Relaxed point defects in TiV2O4 (Fd-3m)

Each is one defect in a periodic cell, named by the atoms that it adds and removes. Nearby atoms may have rearranged, and its site needn't be the most stable one. Unless it was free, the lattice is the bulk crystal's, which may come from another functional.

One Ti vacancy (O64Ti15V32, net moment 2 μB), relaxed in r2SCAN+U:
111
Lattice="0 -8.5033 -8.5033 0 -8.5033 8.5033 -8.5565 8.5033 0" pbc="T T T"
O -6.621 -2.041 -6.478
V -2.046 -8.533 -6.357
O -2.141 -6.409 -6.42
O -4.284 -4.285 -6.378
V -6.396 -4.169 -6.355
V -0.009 -10.602 -6.346
O -8.498 -0.13 -6.188
Ti -1.022 -5.351 -5.355
O -4.269 -6.429 -4.271
V -4.241 -4.279 -4.257
O -2.068 -4.256 -4.265
O -6.536 0.062 -4.348
O -0.009 -10.601 -4.246
O -2.036 -8.53 -4.243
O -6.378 -4.284 -4.245
V -2.148 -2.132 -4.24
V -8.482 0.012 -4.21
O -8.539 2.115 -4.228
O -3.974 -2.278 -4.045
Ti -3.182 -7.463 -3.206
Ti -7.431 -3.173 -3.224
O -4.268 -8.522 -2.166
O -6.441 -6.387 -2.15
O -8.552 -4.219 -2.18
V -6.447 0.013 -2.23
V -2.142 -12.738 -2.096
O -2.149 -10.626 -2.129
O -2.124 -6.376 -2.148
O -4.27 -4.31 -2.086
O 0.001 -4.267 -2.129
V -2.13 -4.233 -2.095
V -4.246 -2.179 -2.108
O -6.384 -2.108 -2.147
O -2.088 -2.099 -2.086
O -8.553 -0.008 -2.147
O -4.336 -0.038 -2.134
V -8.553 2.112 -2.095
O -6.431 2.129 -2.126
V -6.412 -8.49 -2.012
Ti -5.345 3.185 -1.065
Ti -1.072 -9.585 -1.049
Ti -5.383 -5.365 -1.03
Ti -1.026 -1.015 -1.023
O -0.297 -14.687 -0.139
V -4.279 -8.49 -0.053
O -6.411 -0.012 -0.06
V -2.122 -14.879 0.004
O -2.186 -12.726 0.035
V -0.03 -12.75 -0.048
O -4.295 -10.631 0
O -2.144 -8.528 0.005
O -4.24 -6.376 0.012
V -2.128 -6.409 -0.03
O -6.452 -4.277 0.011
O -2.12 -4.272 0.014
V -6.412 -2.163 -0.027
O -8.539 -2.112 0.013
O -4.289 -2.127 0.028
O -0.007 -2.121 0.044
V -4.276 0.008 -0.015
O -2.148 0.026 0.031
O -8.553 2.127 0.021
O -4.251 2.123 -0.006
O -6.425 4.225 0.005
V -8.548 4.27 -0.019
V -6.429 6.339 -0.011
O -6.342 -8.593 0.12
Ti -3.248 -11.65 1.116
Ti -3.208 -3.206 1.058
Ti -7.474 1.042 1.052
O -4.367 -8.476 2.035
Ti -6.294 -8.452 2.056
O -0.025 -8.515 2.104
O -2.112 -6.357 2.111
O -8.54 -4.27 2.094
V -6.418 -4.327 2.141
O -4.274 -4.27 2.112
O -6.415 -2.15 2.12
V -8.551 -2.149 2.145
O -2.093 -2.147 2.128
O -4.221 -0.031 2.125
O -6.394 2.129 2.097
V -4.264 2.087 2.119
O -8.535 4.316 2.123
O -2.121 -10.604 2.166
V -2.215 -8.481 2.15
O -6.307 -6.5 2.176
V -4.24 -6.41 2.152
Ti -1.045 -5.307 3.18
Ti -5.345 -1.075 3.185
V -6.403 -6.385 4.236
V -4.265 -4.234 4.227
V -2.126 -2.161 4.243
V -8.553 -0.01 4.226
O -8.536 2.108 4.213
V -6.404 2.081 4.22
O -0.021 -10.639 4.259
O -2.121 -8.562 4.27
O -4.271 -6.368 4.276
O -2.136 -4.28 4.266
O -6.394 -4.247 4.265
O -4.254 -2.116 4.25
O -6.426 -0.037 4.277
Ti -3.25 -7.492 5.304
Ti -7.478 -3.192 5.318
O -2.197 -6.4 6.393
V -0.019 -6.392 6.362
O -4.27 -4.266 6.363
V -4.279 -2.155 6.395
O -6.402 -2.127 6.367
O -8.528 -0.01 6.358
